Relaxed structures from a DFT study of an adatom of Se on free-standing monolayer GaSe

They can include metastable forms and reference structures, such as a clean host or a free molecule. Learned potentials proposed many of the starting structures, and made any amorphous part.

A slab (Ga72Se73, charge +1, net moment 1 μB), relaxed in HSE06:
145
Lattice="22.6561 0 0 -11.328 19.6207 0 0 0 21" pbc="T T F"
Se 0.007 2.201 7.129
Se 7.554 2.181 7.145
Se 11.325 2.181 7.145
Se 15.098 2.183 7.15
Se 18.872 2.202 7.126
Se 1.892 5.456 7.148
Se 5.666 5.452 7.146
Se 9.44 5.451 7.146
Se 13.214 5.452 7.145
Se 16.987 5.457 7.147
Se -3.776 8.721 7.149
Se 0 8.721 7.149
Se 3.776 8.721 7.148
Se 7.552 8.719 7.147
Se 11.328 8.719 7.147
Se 15.104 8.722 7.148
Se -5.663 11.99 7.15
Se -1.888 11.99 7.149
Se 1.887 11.989 7.149
Se 13.218 11.987 7.15
Se 7.537 15.248 7.138
Se 11.343 15.248 7.138
Se -3.775 15.259 7.149
Se -0.001 15.259 7.148
Se -9.418 18.525 7.126
Se -5.657 18.53 7.146
Se -1.888 18.53 7.146
Se 1.88 18.53 7.145
Se 5.64 18.525 7.124
Se 3.781 2.183 7.15
Se -1.888 5.453 7.151
Se 5.663 11.987 7.15
Se 9.44 11.986 7.153
Se -7.549 15.258 7.153
Se 3.773 15.258 7.153
Se 9.439 18.539 7.194
Ga 0.045 0.024 8.241
Ga 18.832 0.027 8.239
Ga 9.44 16.318 8.235
Ga 3.797 0.005 8.297
Ga 7.56 0.005 8.301
Ga 11.32 0.005 8.301
Ga 15.083 0.005 8.296
Ga -1.889 3.277 8.288
Ga 1.903 3.284 8.298
Ga 5.676 3.276 8.301
Ga 9.44 3.273 8.301
Ga 13.204 3.277 8.301
Ga 16.977 3.285 8.298
Ga -3.781 6.546 8.302
Ga 0.005 6.546 8.302
Ga 3.784 6.544 8.302
Ga 7.555 6.539 8.302
Ga 11.325 6.539 8.302
Ga 15.096 6.545 8.302
Ga -5.665 9.809 8.304
Ga -1.888 9.811 8.304
Ga 1.888 9.809 8.304
Ga 5.665 9.802 8.303
Ga 9.44 9.798 8.304
Ga 13.215 9.802 8.303
Ga -7.548 13.073 8.304
Ga -3.774 13.079 8.304
Ga -0.002 13.079 8.304
Ga 3.772 13.073 8.304
Ga 7.548 13.061 8.303
Ga 11.332 13.061 8.302
Ga -9.429 16.35 8.292
Ga -5.655 16.351 8.303
Ga -1.888 16.351 8.303
Ga 1.879 16.352 8.302
Ga 5.653 16.351 8.292
Ga 0.221 0.108 10.691
Ga 18.662 0.11 10.689
Ga -1.889 3.277 10.745
Ga 9.443 16.098 10.689
Ga -9.424 16.348 10.749
Ga 5.649 16.35 10.749
Ga 3.818 0.009 10.757
Ga 7.564 0.006 10.758
Ga 11.317 0.006 10.758
Ga 15.063 0.009 10.756
Ga 1.918 3.299 10.758
Ga 5.68 3.278 10.758
Ga 9.44 3.274 10.758
Ga 13.201 3.278 10.758
Ga 16.962 3.3 10.758
Ga -3.781 6.546 10.758
Ga 0.004 6.546 10.758
Ga 3.787 6.546 10.759
Ga 7.555 6.538 10.759
Ga 11.325 6.538 10.759
Ga 15.093 6.546 10.759
Ga -5.664 9.809 10.761
Ga -1.888 9.811 10.76
Ga 1.888 9.809 10.761
Ga 5.664 9.798 10.76
Ga 9.44 9.792 10.761
Ga 13.217 9.798 10.76
Ga 7.541 13.038 10.763
Ga 11.34 13.038 10.762
Ga -7.546 13.072 10.76
Ga -3.774 13.079 10.761
Ga -0.002 13.079 10.76
Ga 3.771 13.072 10.76
Ga -5.653 16.351 10.759
Ga -1.888 16.351 10.76
Ga 1.878 16.351 10.758
Se 9.435 18.558 11.583
Se 0.012 2.197 11.919
Se 3.786 2.184 11.912
Se 7.556 2.181 11.916
Se 11.324 2.182 11.916
Se 15.094 2.184 11.911
Se 18.867 2.197 11.92
Se -1.888 5.441 11.907
Se 9.44 5.45 11.916
Se 1.894 5.46 11.918
Se 5.667 5.452 11.917
Se 13.213 5.452 11.917
Se 16.985 5.46 11.918
Se -3.775 8.719 11.916
Se -0.001 8.719 11.916
Se 3.776 8.72 11.918
Se 7.552 8.716 11.918
Se 11.328 8.716 11.918
Se 15.104 8.72 11.918
Se -5.662 11.989 11.917
Se -1.888 11.989 11.916
Se 1.887 11.99 11.917
Se 5.657 11.98 11.921
Se 9.44 11.979 11.918
Se 13.223 11.98 11.921
Se 7.537 15.242 11.925
Se 11.345 15.241 11.928
Se -7.553 15.261 11.91
Se -3.775 15.259 11.916
Se 0 15.259 11.916
Se 3.778 15.262 11.909
Se -9.408 18.527 11.933
Se -5.65 18.53 11.918
Se -1.888 18.53 11.917
Se 1.875 18.531 11.917
Se 5.633 18.529 11.931
Se 9.44 18.448 13.876

A slab (Ga72Se73), relaxed in HSE06:
145
Lattice="22.6561 0 0 -11.328 19.6207 0 0 0 21" pbc="T T F"
Se 0.001 2.192 7.073
Se 3.775 2.179 7.093
Se 7.552 2.18 7.086
Se 11.328 2.18 7.086
Se 15.105 2.18 7.093
Se 18.879 2.192 7.073
Se -1.888 5.447 7.097
Se 1.889 5.452 7.088
Se 5.664 5.45 7.086
Se 9.44 5.45 7.086
Se 13.216 5.45 7.086
Se 16.991 5.452 7.088
Se -3.776 8.72 7.089
Se -0.001 8.72 7.089
Se 3.775 8.721 7.088
Se 7.552 8.72 7.086
Se 11.328 8.72 7.086
Se 15.104 8.721 7.088
Se -5.664 11.991 7.089
Se -1.888 11.991 7.09
Se 1.888 11.991 7.089
Se 5.663 11.989 7.088
Se 9.44 11.991 7.093
Se 13.217 11.989 7.088
Se -7.555 15.262 7.098
Se -3.777 15.26 7.089
Se 0 15.26 7.089
Se 3.779 15.262 7.097
Se 7.542 15.254 7.073
Se 11.337 15.254 7.073
Se -9.43 18.526 7.073
Se -5.662 18.531 7.088
Se -1.888 18.53 7.088
Se 1.886 18.53 7.088
Se 5.653 18.526 7.073
Se 9.439 18.531 7.13
Ga 0.028 0.016 8.221
Ga 7.553 0.001 8.241
Ga 11.326 0.001 8.241
Ga 18.85 0.017 8.222
Ga 1.888 3.274 8.243
Ga 5.666 3.271 8.241
Ga 9.44 3.27 8.239
Ga 13.214 3.272 8.241
Ga 16.992 3.274 8.243
Ga 20.767 3.264 8.246
Ga -3.778 6.542 8.244
Ga 0.002 6.542 8.243
Ga 3.777 6.541 8.241
Ga 7.552 6.54 8.239
Ga 11.328 6.54 8.239
Ga 15.102 6.541 8.241
Ga -5.664 9.811 8.242
Ga -1.888 9.811 8.243
Ga 1.888 9.811 8.242
Ga 5.664 9.809 8.241
Ga 9.44 9.808 8.24
Ga 13.216 9.809 8.241
Ga -7.552 13.078 8.244
Ga -3.776 13.08 8.243
Ga 0 13.08 8.243
Ga 3.776 13.078 8.244
Ga 7.548 13.079 8.243
Ga 11.331 13.079 8.243
Ga 9.44 16.317 8.221
Ga -5.662 16.352 8.244
Ga -1.888 16.35 8.242
Ga 1.886 16.352 8.243
Ga 5.669 16.354 8.245
Ga 13.21 16.354 8.246
Ga -7.549 19.618 8.243
Ga 3.772 19.619 8.243
Ga 7.554 0.001 10.697
Ga 11.326 0.001 10.696
Ga 0.11 0.064 10.676
Ga 18.769 0.064 10.677
Ga 1.885 3.275 10.701
Ga 5.665 3.271 10.696
Ga 9.44 3.27 10.696
Ga 13.215 3.271 10.696
Ga 16.995 3.274 10.701
Ga 20.768 3.258 10.706
Ga -3.778 6.541 10.699
Ga 0.001 6.541 10.699
Ga 3.778 6.541 10.697
Ga 7.552 6.54 10.696
Ga 11.328 6.54 10.696
Ga 15.102 6.541 10.697
Ga -5.664 9.81 10.698
Ga -1.888 9.811 10.699
Ga 1.888 9.811 10.698
Ga 5.664 9.808 10.697
Ga 9.44 9.809 10.696
Ga 13.216 9.808 10.697
Ga -7.553 13.079 10.699
Ga -3.776 13.08 10.699
Ga 0 13.081 10.699
Ga 3.777 13.079 10.699
Ga 7.546 13.081 10.701
Ga 11.334 13.081 10.701
Ga 9.44 16.223 10.676
Ga -5.664 16.352 10.699
Ga -1.888 16.35 10.698
Ga 1.887 16.351 10.699
Ga 5.674 16.357 10.706
Ga 13.204 16.357 10.706
Ga -7.55 19.615 10.702
Ga 3.773 19.616 10.701
Se 9.441 18.53 11.653
Se 3.777 2.181 11.845
Se 7.553 2.181 11.849
Se 11.327 2.181 11.849
Se 15.103 2.181 11.845
Se -1.888 5.446 11.846
Se 5.665 5.45 11.849
Se 9.44 5.45 11.848
Se 13.215 5.451 11.849
Se 3.776 8.72 11.85
Se 7.552 8.719 11.849
Se 11.327 8.72 11.849
Se 15.104 8.72 11.85
Se 9.44 11.99 11.845
Se -7.557 15.263 11.846
Se 3.78 15.263 11.846
Se -1.888 18.531 11.85
Se 0.006 2.191 11.88
Se 18.874 2.191 11.881
Se 1.89 5.454 11.851
Se 16.989 5.454 11.851
Se -3.776 8.72 11.851
Se -0.001 8.72 11.851
Se -5.664 11.991 11.852
Se -1.888 11.991 11.851
Se 1.888 11.991 11.851
Se 5.662 11.986 11.852
Se 13.218 11.986 11.852
Se 7.545 15.25 11.88
Se 11.333 15.25 11.88
Se -3.777 15.26 11.851
Se 0 15.26 11.851
Se -9.429 18.531 11.88
Se -5.66 18.531 11.852
Se 1.884 18.531 11.851
Se 5.651 18.53 11.88
Se 9.457 18.526 13.927

A slab (Ga72Se73), relaxed in HSE06:
145
Lattice="22.6561 0 0 -11.328 19.6207 0 0 0 21" pbc="T T F"
Se 7.568 2.186 7.436
Se 11.348 2.187 7.441
Se 5.677 5.461 7.436
Se 9.462 5.463 7.439
Se 3.766 8.72 7.43
Se 7.568 8.735 7.441
Se 5.647 11.986 7.428
Se -1.894 18.522 7.43
Se 1.875 18.518 7.428
Se 3.79 2.188 7.455
Se 15.13 2.19 7.486
Se -1.888 5.406 7.542
Se 1.88 5.449 7.459
Se 17.006 5.425 7.529
Se 13.235 5.457 7.473
Se -3.787 8.699 7.502
Se -0.019 8.696 7.484
Se 11.344 8.733 7.473
Se 15.104 8.72 7.501
Se -5.688 11.992 7.502
Se -1.913 11.976 7.473
Se 1.866 11.978 7.454
Se 9.462 12.008 7.486
Se 13.202 12.014 7.529
Se -0.021 15.248 7.454
Se -7.59 15.282 7.542
Se -3.807 15.256 7.485
Se 3.763 15.253 7.464
Se -5.671 18.524 7.461
Se 18.903 2.138 7.606
Se 7.556 15.269 7.556
Se 11.303 15.301 7.605
Se 5.673 18.53 7.556
Se 0.009 2.106 7.722
Se 9.462 18.544 7.737
Se -9.501 18.576 7.723
Ga 7.559 0.005 8.589
Ga 11.319 0 8.581
Ga 15.056 0.004 8.613
Ga 5.685 3.282 8.596
Ga 9.457 3.28 8.587
Ga 13.226 3.274 8.619
Ga 3.784 6.545 8.589
Ga 11.34 6.547 8.615
Ga 7.569 6.55 8.587
Ga -1.899 9.8 8.638
Ga 1.881 9.796 8.605
Ga 5.66 9.804 8.58
Ga 9.449 9.817 8.619
Ga 7.532 13.038 8.613
Ga -3.79 13.076 8.639
Ga -0.02 13.069 8.611
Ga 3.761 13.063 8.602
Ga 1.865 16.346 8.602
Ga -1.904 16.352 8.606
Ga 3.834 0.041 8.664
Ga 1.954 3.301 8.663
Ga 17 3.253 8.701
Ga -3.771 6.528 8.677
Ga 0.007 6.522 8.656
Ga 15.111 6.537 8.653
Ga 13.217 9.818 8.653
Ga 16.989 9.808 8.654
Ga -7.56 13.091 8.677
Ga 11.318 13.096 8.701
Ga 5.627 16.329 8.662
Ga -5.676 16.365 8.656
Ga 20.767 3.264 8.765
Ga 9.408 16.331 8.795
Ga 13.21 16.352 8.764
Ga 7.518 19.602 8.795
Ga 11.296 19.603 9.009
Ga 7.598 0.011 11.045
Ga 11.301 0.001 11.036
Ga 9.464 3.285 11.043
Ga 3.809 6.576 11.045
Ga 7.577 6.553 11.042
Ga 5.652 9.787 11.036
Ga 14.967 0.004 11.057
Ga 3.945 0.056 11.101
Ga 5.713 3.298 11.054
Ga 13.22 3.277 11.076
Ga 2.024 3.391 11.099
Ga -3.77 6.538 11.134
Ga 0.018 6.538 11.115
Ga 11.339 6.546 11.071
Ga 15.11 6.535 11.11
Ga -1.897 9.805 11.094
Ga 1.882 9.797 11.062
Ga 9.448 9.81 11.076
Ga 13.215 9.816 11.109
Ga 16.99 9.809 11.11
Ga 3.743 13.044 11.061
Ga 7.488 12.961 11.056
Ga -7.551 13.086 11.134
Ga -3.785 13.075 11.094
Ga -0.024 13.067 11.066
Ga 1.84 16.34 11.061
Ga 5.566 16.295 11.11
Ga -5.657 16.367 11.116
Ga -1.903 16.352 11.062
Ga 17.007 3.243 11.161
Ga -1.859 3.279 11.212
Ga 11.313 13.105 11.161
Ga -9.418 16.371 11.212
Ga 9.334 16.205 11.251
Ga 7.371 19.597 11.252
Ga 0.173 0.103 11.502
Se 7.593 2.194 12.197
Se 11.329 2.177 12.203
Se 13.211 5.449 12.241
Se 5.696 5.479 12.197
Se 9.45 5.456 12.208
Se 0.001 8.728 12.239
Se 3.784 8.729 12.212
Se 7.55 8.723 12.203
Se 11.324 8.716 12.241
Se 5.607 11.924 12.226
Se -1.897 11.985 12.242
Se 1.859 11.97 12.216
Se -0.032 15.246 12.216
Se 3.688 15.21 12.239
Se -3.769 15.257 12.239
Se -1.878 18.533 12.212
Se 1.8 18.514 12.226
Se 3.868 2.234 12.263
Se 15.074 2.163 12.254
Se 0.173 2.423 12.323
Se 16.992 5.444 12.281
Se -1.878 5.484 12.309
Se 1.962 5.543 12.264
Se -3.779 8.726 12.266
Se 15.102 8.718 12.26
Se -5.661 11.985 12.266
Se 9.41 11.973 12.254
Se 13.211 11.992 12.281
Se 7.394 15.071 12.26
Se -7.518 15.252 12.309
Se -5.549 18.548 12.264
Se 5.418 18.489 12.261
Se -9.149 18.558 12.324
Se 18.892 2.158 12.371
Se 11.317 15.279 12.371
Se 8.58 18.032 12.75
Se 10.428 19.121 13.572

A slab (Ga72Se73, charge -1, net moment 1 μB), relaxed in r2SCAN+rVV10:
145
Lattice="22.5035 0 0 -11.2517 19.4886 0 0 0 21" pbc="T T F"
Se 0.002 2.12 6.687
Se 3.74 2.16 6.71
Se 7.499 2.169 6.685
Se 11.255 2.167 6.688
Se 15.012 2.169 6.692
Se 18.772 2.162 6.72
Se -1.877 5.402 6.717
Se 1.879 5.41 6.703
Se 5.628 5.411 6.685
Se 9.38 5.416 6.686
Se 13.131 5.415 6.69
Se 16.881 5.409 6.695
Se -3.75 8.662 6.688
Se -0.001 8.662 6.686
Se 3.751 8.663 6.68
Se 7.504 8.664 6.688
Se 11.255 8.664 6.69
Se 15.004 8.663 6.695
Se -5.626 11.911 6.688
Se -1.877 11.909 6.69
Se 1.874 11.909 6.687
Se 5.625 11.909 6.68
Se 9.384 11.917 6.692
Se 13.124 11.916 6.695
Se -7.512 15.163 6.718
Se -3.751 15.158 6.686
Se -0.001 15.158 6.687
Se 3.748 15.157 6.684
Se 7.504 15.156 6.701
Se 11.258 15.176 6.72
Se -9.415 18.431 6.688
Se -5.628 18.411 6.703
Se -1.874 18.405 6.68
Se 1.873 18.406 6.68
Se 5.625 18.41 6.701
Se 9.418 18.43 6.708
Ga 7.499 0.001 7.841
Ga 15.003 -0.002 7.844
Ga -1.799 3.202 7.85
Ga 1.811 3.209 7.832
Ga 5.61 3.239 7.846
Ga 9.373 3.247 7.843
Ga 13.136 3.247 7.846
Ga 0.003 6.492 7.849
Ga 3.749 6.494 7.842
Ga 7.498 6.494 7.843
Ga 11.254 6.498 7.846
Ga -5.62 9.748 7.848
Ga -1.874 9.741 7.847
Ga 1.874 9.74 7.843
Ga 5.622 9.746 7.841
Ga 9.379 9.753 7.846
Ga -3.753 12.996 7.847
Ga -0.001 12.992 7.845
Ga 3.753 12.994 7.842
Ga 7.5 12.994 7.844
Ga -5.629 16.246 7.849
Ga -1.879 16.242 7.843
Ga 1.877 16.242 7.842
Ga 5.629 16.242 7.845
Ga -9.379 16.33 7.85
Ga 9.375 16.31 7.832
Ga -7.567 19.454 7.832
Ga 0 19.485 7.841
Ga 7.56 19.453 7.832
Ga 16.9 3.238 7.857
Ga -3.746 6.494 7.852
Ga 15.01 6.494 7.85
Ga 13.128 9.753 7.85
Ga -7.501 12.999 7.853
Ga 11.255 13.018 7.858
Ga 0.013 0.008 8.399
Ga 3.724 0.011 10.27
Ga 7.508 0.002 10.269
Ga 14.99 -0.001 10.272
Ga 18.749 0.016 10.269
Ga 1.871 3.221 10.27
Ga 5.627 3.249 10.276
Ga 9.376 3.248 10.274
Ga 13.133 3.248 10.277
Ga 16.888 3.246 10.288
Ga 20.647 3.21 10.292
Ga -3.75 6.499 10.279
Ga 0.003 6.493 10.278
Ga 3.755 6.501 10.269
Ga 7.5 6.496 10.274
Ga 11.254 6.498 10.277
Ga 15.008 6.495 10.281
Ga -5.62 9.748 10.28
Ga -1.873 9.742 10.279
Ga 1.874 9.741 10.276
Ga 5.621 9.745 10.272
Ga 9.379 9.75 10.278
Ga 13.128 9.751 10.281
Ga -7.499 12.992 10.28
Ga -3.752 12.996 10.28
Ga -0.001 12.992 10.275
Ga 3.751 12.993 10.275
Ga 7.494 12.982 10.272
Ga 11.255 13.003 10.289
Ga -5.627 16.246 10.278
Ga -1.879 16.242 10.276
Ga 1.876 16.241 10.275
Ga 5.626 16.24 10.275
Ga 9.389 16.229 10.269
Ga 13.104 16.277 10.292
Ga -0.002 19.485 10.272
Se 3.759 2.171 11.442
Se 7.507 2.168 11.436
Se 11.253 2.165 11.43
Se 15.001 2.164 11.439
Se -1.882 5.418 11.426
Se 1.892 5.421 11.419
Se 5.63 5.418 11.436
Se 9.379 5.415 11.433
Se 13.127 5.415 11.437
Se 16.878 5.416 11.445
Se -3.75 8.666 11.442
Se 0.002 8.664 11.44
Se 3.753 8.665 11.435
Se 7.501 8.664 11.43
Se 11.253 8.662 11.437
Se 15.005 8.663 11.436
Se -5.622 11.909 11.442
Se -1.874 11.911 11.434
Se 1.874 11.909 11.431
Se 5.62 11.902 11.437
Se 9.375 11.91 11.44
Se 13.129 11.91 11.446
Se 7.492 15.135 11.424
Se -7.501 15.151 11.426
Se -3.748 15.159 11.44
Se -0.001 15.158 11.432
Se 3.746 15.155 11.435
Se -5.611 18.418 11.419
Se -1.872 18.407 11.435
Se 1.866 18.404 11.437
Se 5.601 18.41 11.424
Se 18.753 2.163 11.46
Se 11.25 15.16 11.461
Se 9.169 18.286 11.59
Se 0.024 2.394 11.662
Se -9.167 18.313 11.662
Ga 11.24 19.483 12.032
Se 10.768 19.21 14.32

A slab (Ga72Se73, charge -1, net moment 1 μB), relaxed in r2SCAN+rVV10:
145
Lattice="22.5035 0 0 -11.2517 19.4886 0 0 0 21" pbc="T T F"
Se 18.767 2.195 6.931
Se 5.608 18.38 6.931
Se -0.004 2.144 7.021
Se 3.74 2.167 6.978
Se 7.496 2.165 6.97
Se 11.252 2.164 6.964
Se 15.011 2.161 6.967
Se -1.87 5.411 6.988
Se 1.871 5.407 6.987
Se 5.621 5.414 6.974
Se 9.374 5.416 6.967
Se 13.128 5.415 6.964
Se 16.878 5.42 6.97
Se -3.75 8.665 6.977
Se 0 8.662 6.982
Se 3.749 8.663 6.981
Se 7.499 8.666 6.974
Se 11.25 8.668 6.97
Se 15.002 8.668 6.97
Se -5.629 11.917 6.981
Se -1.877 11.911 6.981
Se 1.876 11.91 6.982
Se 5.63 11.918 6.987
Se 9.371 11.919 6.978
Se 13.129 11.919 6.971
Se -7.522 15.17 7.016
Se -3.758 15.158 6.981
Se -0.002 15.156 6.976
Se 3.756 15.155 6.988
Se 7.519 15.174 7.021
Se 11.249 15.176 7.017
Se -9.393 18.4 7.016
Se -5.632 18.401 6.971
Se -1.881 18.404 6.97
Se 1.871 18.404 6.97
Se 9.366 18.413 7.038
Ga 3.746 -0.002 8.148
Ga 18.696 0.034 8.148
Ga 5.617 3.244 8.132
Ga 9.375 3.247 8.124
Ga 13.135 3.245 8.121
Ga 16.899 3.24 8.121
Ga -3.75 6.495 8.135
Ga -0.001 6.496 8.146
Ga 3.746 6.494 8.138
Ga 7.498 6.498 8.129
Ga 11.253 6.499 8.124
Ga 15.004 6.5 8.127
Ga -5.627 9.748 8.134
Ga -1.876 9.745 8.139
Ga 1.874 9.746 8.141
Ga 5.626 9.751 8.138
Ga 9.376 9.755 8.132
Ga 13.126 9.756 8.129
Ga -3.754 12.995 8.141
Ga 0 12.994 8.139
Ga 3.751 12.994 8.146
Ga 11.251 12.998 8.148
Ga 14.996 12.996 8.15
Ga -5.632 16.245 8.15
Ga -1.879 16.241 8.134
Ga 1.878 16.241 8.135
Ga -3.761 19.484 8.129
Ga -0.002 19.486 8.127
Ga 3.769 19.475 8.121
Ga 1.868 3.24 8.158
Ga 20.619 3.239 8.154
Ga 7.506 13.004 8.159
Ga 5.63 16.254 8.154
Ga 9.385 16.26 8.224
Ga 13.109 16.251 8.209
Ga 11.24 19.472 8.223
Ga 1.864 3.236 10.589
Ga 5.615 3.242 10.563
Ga 9.376 3.246 10.555
Ga 13.136 3.244 10.551
Ga 16.905 3.227 10.554
Ga 20.622 3.227 10.59
Ga -0.002 6.493 10.577
Ga 3.746 6.494 10.57
Ga 7.499 6.498 10.56
Ga 11.254 6.498 10.555
Ga 15.007 6.497 10.557
Ga 18.752 6.492 10.566
Ga -5.627 9.746 10.566
Ga -1.877 9.744 10.571
Ga 1.874 9.746 10.573
Ga 5.626 9.75 10.57
Ga 9.377 9.758 10.563
Ga 13.127 9.757 10.56
Ga -3.753 12.995 10.572
Ga 0 12.995 10.57
Ga 3.753 12.997 10.577
Ga 7.507 13.009 10.589
Ga 11.25 13.035 10.576
Ga 14.996 12.996 10.581
Ga -5.632 16.245 10.581
Ga -1.877 16.242 10.566
Ga 1.879 16.244 10.566
Ga 5.641 16.257 10.59
Ga -7.539 19.469 10.576
Ga -3.761 19.484 10.56
Ga 0.002 19.485 10.557
Ga 3.783 19.477 10.554
Ga 7.564 19.453 10.591
Ga 9.402 16.258 10.668
Ga 13.1 16.257 10.651
Ga 11.249 19.458 10.667
Se 3.755 2.163 11.729
Se 7.502 2.166 11.713
Se 11.254 2.167 11.71
Se 15.008 2.163 11.702
Se 18.746 2.165 11.745
Se -1.879 5.416 11.728
Se 1.877 5.418 11.735
Se 5.628 5.413 11.72
Se 9.378 5.413 11.712
Se 13.127 5.411 11.71
Se 16.873 5.41 11.711
Se -3.753 8.661 11.724
Se -0.001 8.664 11.731
Se 3.751 8.662 11.726
Se 7.503 8.661 11.72
Se 11.252 8.661 11.713
Se 14.999 8.662 11.717
Se -5.624 11.907 11.729
Se -1.875 11.911 11.727
Se 1.873 11.911 11.731
Se 5.624 11.907 11.734
Se 9.381 11.908 11.729
Se 13.122 11.907 11.727
Se -7.491 15.153 11.747
Se -3.747 15.159 11.729
Se 0 15.161 11.724
Se 3.747 15.161 11.728
Se -5.625 18.413 11.727
Se -1.877 18.41 11.717
Se 1.876 18.412 11.711
Se 5.624 18.413 11.744
Se -0.001 2.177 11.766
Se 11.261 15.131 11.824
Se 7.491 15.154 11.766
Se -9.349 18.412 11.825
Se 9.475 18.35 11.98
Se 10.504 17.754 14.069

A slab (Ga72Se73, charge -1, net moment 1 μB), relaxed in HSE06:
145
Lattice="22.6561 0 0 -11.328 19.6207 0 0 0 21" pbc="T T F"
Se 0 2.149 6.636
Se 3.775 8.723 6.648
Se 5.661 11.989 6.649
Se -9.469 18.548 6.639
Se -1.887 18.529 6.649
Se 1.885 18.529 6.649
Se 3.764 2.173 6.675
Se 7.549 2.181 6.652
Se 11.33 2.18 6.656
Se 15.111 2.181 6.658
Se 18.896 2.174 6.686
Se -1.892 5.443 6.68
Se 1.891 5.449 6.669
Se 5.664 5.447 6.652
Se 16.994 5.445 6.66
Se 9.441 5.451 6.654
Se 13.218 5.45 6.657
Se -3.777 8.721 6.655
Se -0.002 8.722 6.652
Se 7.553 8.722 6.656
Se 11.329 8.722 6.657
Se 15.105 8.721 6.661
Se -5.664 11.99 6.655
Se -1.89 11.99 6.657
Se 1.886 11.989 6.655
Se 9.445 11.996 6.658
Se 13.213 11.995 6.66
Se -7.561 15.262 6.682
Se -3.776 15.259 6.653
Se -0.002 15.259 6.655
Se 3.772 15.258 6.652
Se 7.553 15.256 6.67
Se 11.331 15.278 6.687
Se -5.664 18.534 6.67
Se 5.661 18.533 6.67
Se 9.467 18.547 6.652
Ga 7.549 -0.002 7.803
Ga -1.813 3.226 7.799
Ga 1.82 3.231 7.785
Ga 5.647 3.26 7.804
Ga 9.435 3.267 7.803
Ga 13.223 3.267 7.806
Ga 17.012 3.259 7.814
Ga -3.772 6.538 7.811
Ga 0.001 6.536 7.807
Ga 3.773 6.539 7.802
Ga 7.547 6.537 7.803
Ga 11.329 6.541 7.806
Ga 15.111 6.536 7.809
Ga -5.66 9.813 7.808
Ga -1.888 9.807 7.807
Ga 1.886 9.806 7.804
Ga 5.659 9.812 7.802
Ga 9.441 9.818 7.806
Ga 13.216 9.818 7.809
Ga -7.553 13.086 7.812
Ga -3.779 13.083 7.808
Ga -0.002 13.08 7.806
Ga 3.776 13.081 7.804
Ga 7.55 13.082 7.806
Ga 11.329 13.104 7.814
Ga -9.441 16.439 7.802
Ga -5.668 16.354 7.808
Ga -1.893 16.351 7.805
Ga 1.889 16.351 7.804
Ga 5.666 16.351 7.805
Ga 9.437 16.425 7.79
Ga -7.62 19.582 7.786
Ga -0.001 19.616 7.802
Ga 3.776 19.618 7.806
Ga 7.614 19.58 7.79
Ga 0.007 0.007 8.353
Ga 1.882 3.24 10.248
Ga 3.747 0.01 10.25
Ga 7.556 0 10.255
Ga 18.886 0.012 10.254
Ga 20.783 3.234 10.267
Ga 5.665 3.271 10.258
Ga 9.438 3.268 10.259
Ga 13.22 3.268 10.262
Ga 16.997 3.268 10.269
Ga -3.776 6.542 10.263
Ga 0.001 6.536 10.261
Ga 3.778 6.544 10.254
Ga 7.549 6.539 10.259
Ga 11.329 6.54 10.261
Ga 15.108 6.538 10.265
Ga -5.66 9.813 10.265
Ga -1.887 9.807 10.264
Ga 1.886 9.806 10.261
Ga 5.658 9.81 10.259
Ga 9.44 9.815 10.262
Ga 13.216 9.815 10.265
Ga -7.55 13.08 10.264
Ga -3.779 13.083 10.265
Ga -0.002 13.079 10.261
Ga 3.775 13.08 10.261
Ga 7.545 13.072 10.258
Ga 11.329 13.086 10.269
Ga 1.888 16.35 10.261
Ga 5.663 16.35 10.26
Ga 9.454 16.349 10.254
Ga -5.667 16.354 10.262
Ga -1.893 16.351 10.262
Ga 13.192 16.383 10.27
Ga -0.003 19.615 10.259
Ga 3.765 19.618 10.258
Se 3.783 2.185 11.415
Se 7.555 2.181 11.413
Se 11.328 2.178 11.409
Se 15.101 2.178 11.418
Se 18.878 2.179 11.43
Se 13.215 5.45 11.414
Se -1.896 5.452 11.402
Se 1.901 5.453 11.395
Se 5.666 5.453 11.413
Se 9.441 5.45 11.411
Se 16.991 5.451 11.422
Se -3.776 8.723 11.42
Se 0 8.721 11.417
Se 3.776 8.722 11.414
Se 7.551 8.721 11.409
Se 11.328 8.719 11.414
Se 15.105 8.721 11.414
Se -5.661 11.989 11.42
Se -1.889 11.99 11.413
Se 1.886 11.989 11.411
Se 5.657 11.983 11.416
Se 9.437 11.988 11.418
Se 13.217 11.989 11.422
Se 7.545 15.241 11.401
Se -7.554 15.253 11.403
Se -3.775 15.261 11.418
Se -0.002 15.259 11.411
Se 3.771 15.257 11.415
Se 11.326 15.258 11.431
Se -5.655 18.541 11.396
Se -1.886 18.53 11.415
Se 1.879 18.528 11.416
Se 5.644 18.534 11.401
Se 0.018 2.401 11.63
Se -9.239 18.437 11.635
Se 9.233 18.41 11.593
Ga 11.314 19.613 12.034
Se 10.953 19.414 14.364
